Relaxed surfaces of Ta4In (C2/m)

Miller indices refer to the conventional cell with roughly a = 13.7 Å, b = 4.8 Å, c = 2.9 Å, beta = 96.8°. A slab's termination, or an adsorbate's site, needn't be the most stable one. Unless it was free, the lattice is the bulk crystal's, which may come from another functional.

A (100) slab with H added as an adsorbate (HIn4Ta16), relaxed in r2SCAN with the first 14 atoms held:
21
Lattice="2.8876 4.7631 0 -2.8876 4.7631 0 0 0 27.0677" pbc="T T F"
In 0.734 2.382 6.254
In 0.734 7.145 6.254
Ta -0.863 4.763 7.566
Ta 2.025 4.763 7.566
Ta -0.068 2.382 9.046
Ta -0.068 7.145 9.046
Ta -1.985 4.763 10.171
Ta 0.902 4.763 10.171
Ta -1.044 2.382 11.581
Ta -1.044 7.145 11.581
In 0 0 12.986
In 0 4.763 12.986
Ta 1.044 2.382 14.391
Ta 1.044 7.145 14.391
Ta -0.835 4.763 15.762
Ta 2.071 4.763 15.795
Ta 0.074 2.397 16.993
Ta 0.074 7.129 16.994
Ta -1.845 4.765 18.247
Ta 1.107 4.763 18.247
H 2.54 4.766 19.586

A (100) slab with H added as an adsorbate (HIn4Ta16), relaxed in r2SCAN with the first 14 atoms held:
21
Lattice="2.8876 4.7631 0 -2.8876 4.7631 0 0 0 27.0677" pbc="T T F"
In 0.734 2.382 6.254
In 0.734 7.145 6.254
Ta -0.863 4.763 7.566
Ta 2.025 4.763 7.566
Ta -0.068 2.382 9.046
Ta -0.068 7.145 9.046
Ta -1.985 4.763 10.171
Ta 0.902 4.763 10.171
Ta -1.044 2.382 11.581
Ta -1.044 7.145 11.581
In 0 0 12.986
In 0 4.763 12.986
Ta 1.044 2.382 14.391
Ta 1.044 7.145 14.391
Ta -0.855 4.749 15.788
Ta 2.021 4.758 15.752
Ta 0.058 7.163 16.971
Ta 0.032 2.359 17.112
Ta 1.078 4.857 18.188
Ta -1.729 4.644 18.265
H -0.205 1.233 18.799
